Relaxed surfaces of HfNb3C4 (P-3m1)

Miller indices refer to the conventional cell with roughly a = 3.1 Å, c = 10.6 Å. A slab's termination, or an adsorbate's site, needn't be the most stable one. Unless it was free, the lattice is the bulk crystal's, which may come from another functional.

A (10-10) slab (16 C, 4 Hf and 12 Nb atoms), relaxed in PBEsol:
32
Lattice="3.1439 0 0 0 10.5298 0 0 0 26.7982" pbc="T T F"
Nb 1.572 7.829 7.792
C 0 9.212 8.349
C 0 6.471 8.415
Hf 1.572 10.503 9.339
Nb 1.572 5.328 9.463
C 0 1.357 10.157
C 0 4.002 10.195
Nb 0 7.878 10.244
Nb 1.572 2.64 11.04
C 1.572 6.513 11.144
C 1.572 9.212 11.112
Hf 0 0.009 12.051
Nb 0 5.192 12.085
C 1.572 1.346 12.932
C 1.572 3.978 12.946
Nb 1.572 7.868 12.953
Nb 0 2.662 13.845
C 0 6.551 13.852
C 0 9.184 13.866
Nb 1.572 5.337 14.714
Hf 1.572 10.521 14.747
C 0 1.318 15.686
C 0 4.017 15.654
Nb 0 7.89 15.758
Nb 1.572 2.652 16.554
C 1.572 6.527 16.603
C 1.572 9.172 16.641
Nb 0 5.202 17.335
Hf 0 0.027 17.459
C 1.572 1.317 18.45
C 1.572 4.059 18.383
Nb 0 2.701 19.006

A (01-12) slab (20 C, 5 Hf and 15 Nb atoms), relaxed in PBEsol:
40
Lattice="3.1439 0 0 0 11.8545 0 0 0 27.4486" pbc="T T F"
C 0 6.894 7.723
Nb 0 8.688 8.642
C 1.572 10.271 8.58
Nb 1.572 6.079 8.832
Hf 0 11.801 8.905
C 1.572 1.721 9.03
Nb 0 3.093 9.417
C 1.572 7.886 9.958
C 0 5.178 10.211
Nb 1.572 9.905 10.953
C 0 11.483 11.066
Hf 1.572 1.206 11.344
Nb 0 7.104 11.33
C 0 2.836 11.488
Nb 1.572 4.456 11.676
C 0 9.116 12.333
C 1.572 6.449 12.72
Nb 0 11.148 13.299
C 1.572 0.879 13.543
Hf 0 2.501 13.724
Nb 1.572 8.429 13.724
C 1.572 4.123 13.906
Nb 0 5.709 14.15
C 1.572 10.409 14.729
C 0 7.741 15.116
Nb 1.572 0.546 15.773
C 0 2.167 15.961
Hf 1.572 3.797 16.104
Nb 0 9.753 16.118
C 0 5.374 16.382
Nb 1.572 6.952 16.495
C 0 11.679 17.237
C 1.572 8.971 17.491
Nb 0 1.91 18.031
C 1.572 3.281 18.419
Hf 0 5.056 18.544
Nb 1.572 10.778 18.616
Nb 0 8.169 18.807
C 1.572 6.586 18.868
C 0 9.963 19.726

A (01-13) slab (40 C, 10 Hf and 30 Nb atoms), relaxed in PBEsol:
80
Lattice="6.2877 0 0 -1.5719 13.3264 0 0 0 25.7565" pbc="T T F"
Nb 0 4.269 7.744
C 0 6.229 8.216
C 3.144 6.524 8.334
C -0.001 0.024 8.42
C 3.142 0.074 8.387
Nb 1.535 1.465 8.552
Nb 4.751 1.466 8.551
C 1.554 9.994 8.553
C 4.732 9.994 8.552
Hf -0.002 11.578 8.597
Hf 3.144 11.567 8.604
C 1.557 3.705 8.895
C 4.73 3.705 8.893
Nb -0.001 8.43 8.892
Nb 3.144 8.429 8.92
Nb 1.632 5.818 9.63
Nb 4.653 5.818 9.628
C 1.56 7.945 10.337
C 4.728 7.946 10.339
Nb 3.145 3.26 10.466
C 1.56 1.6 10.618
C 4.726 1.6 10.617
Nb -0.001 3.206 10.569
C 0.002 11.694 10.771
C 3.141 11.673 10.771
Hf 1.572 13.292 10.758
Hf 4.714 13.273 10.785
Nb 1.547 10.101 10.925
Nb 4.741 10.102 10.926
C -0.003 5.368 11.181
C 3.145 5.369 11.165
Nb 0 7.453 11.8
Nb 3.143 7.488 11.824
C -0.001 9.604 12.448
C 3.146 9.611 12.443
C 3.144 3.296 12.748
Nb 1.578 4.903 12.715
Nb 4.71 4.903 12.707
C 0.001 3.298 12.779
Hf 1.572 1.669 12.878
Hf 4.716 1.669 12.878
C 0 0.041 13.008
C 3.143 0.039 12.978
Nb -0.006 11.761 13.042
Nb 3.15 11.761 13.049
C 1.573 7.06 13.309
C 4.714 7.053 13.314
Nb 4.717 9.176 13.933
Nb 1.572 9.211 13.956
C 1.575 11.296 14.575
C 4.714 11.294 14.591
Nb 0.025 6.563 14.831
Nb 3.119 6.562 14.83
Hf -0.001 3.371 14.999
Hf 3.146 3.391 14.972
C 1.57 4.97 14.986
C 4.719 4.991 14.986
C 1.583 1.737 15.138
C 4.705 1.737 15.139
Nb 3.145 0.131 15.187
Nb -0.001 0.078 15.291
C 0.012 8.719 15.419
C 3.132 8.717 15.418
Nb -0.061 10.846 16.127
Nb 3.207 10.846 16.128
Nb 4.716 8.235 16.836
Nb 1.573 8.233 16.865
C 0.015 12.959 16.861
C 3.13 12.959 16.864
Nb 1.609 1.872 17.204
Nb 4.68 1.872 17.206
Hf 1.574 5.086 17.16
Hf 4.716 5.097 17.153
C 0.018 6.669 17.203
C 3.127 6.67 17.205
C 3.145 3.314 17.337
C 0.001 3.263 17.37
C 4.716 10.14 17.423
C 1.572 10.435 17.54
Nb 1.572 12.395 18.012

A (01-11) slab (16 C, 4 Hf and 12 Nb atoms), relaxed in PBEsol with the first 15 atoms held:
32
Lattice="3.1439 0 0 -1.5719 10.8761 0 0 0 26.511" pbc="T T F"
C 0 4.781 11.103
Hf 1.572 0.682 11.226
C 1.572 7.458 11.348
C 0 2.22 11.765
Nb 1.572 3.718 12.315
Nb 0 6.46 12.544
Nb 1.572 9.202 12.772
C 0 10.701 13.322
C 1.572 5.462 13.739
Hf 0 1.363 13.862
C 0 8.14 13.984
C 1.572 2.901 14.401
Nb 0 4.4 14.951
Nb 1.572 7.142 15.18
Nb 0 9.884 15.408
Nb 1.572 7.93 7.765
C 0 9.424 7.965
Hf 0 0.002 8.617
C 0 6.759 8.698
C 1.572 1.674 9.106
Nb 0 2.941 9.792
Nb 1.572 5.859 9.956
Nb 0 8.556 10.141
C 1.572 10.065 10.654
C 0 0.477 16.003
C 0 6.117 16.336
Hf 1.572 2.05 16.464
C 1.572 8.787 16.644
C 0 3.519 17.158
Nb 1.572 5.035 17.464
Nb 0 7.62 17.759
C 1.572 6.619 18.737

A (10-12) slab (20 C, 5 Hf and 15 Nb atoms), relaxed in PBEsol:
40
Lattice="3.1439 0 0 0 11.8545 0 0 0 27.5299" pbc="T T F"
C 0 6.989 7.641
Nb 0 5.28 8.595
C 1.572 3.648 8.662
Hf 1.572 7.963 8.787
C 1.572 0.548 9.124
Nb 0 2.212 9.083
Nb 0 11.039 9.508
C 1.572 6.066 9.943
C 0 8.913 10.2
Nb 1.572 4.086 10.976
C 0 2.488 11.128
Hf 0 6.899 11.341
Nb 1.572 0.949 11.426
C 0 11.255 11.582
Nb 1.572 9.643 11.7
C 0 4.843 12.344
C 1.572 7.655 12.761
Nb 0 2.819 13.344
C 1.572 1.225 13.586
Hf 1.572 5.601 13.765
Nb 0 11.528 13.765
C 1.572 9.977 13.944
Nb 0 8.383 14.186
C 1.572 3.547 14.769
C 0 6.359 15.186
Nb 1.572 1.56 15.829
C 0 11.802 15.948
Nb 1.572 10.253 16.104
Hf 0 4.303 16.188
C 0 8.715 16.402
Nb 1.572 7.117 16.554
C 0 2.289 17.329
C 1.572 5.136 17.587
Nb 0 0.164 18.022
Nb 0 8.991 18.447
C 1.572 10.654 18.406
Hf 1.572 3.239 18.743
Nb 0 5.922 18.935
C 1.572 7.555 18.868
C 0 4.214 19.889
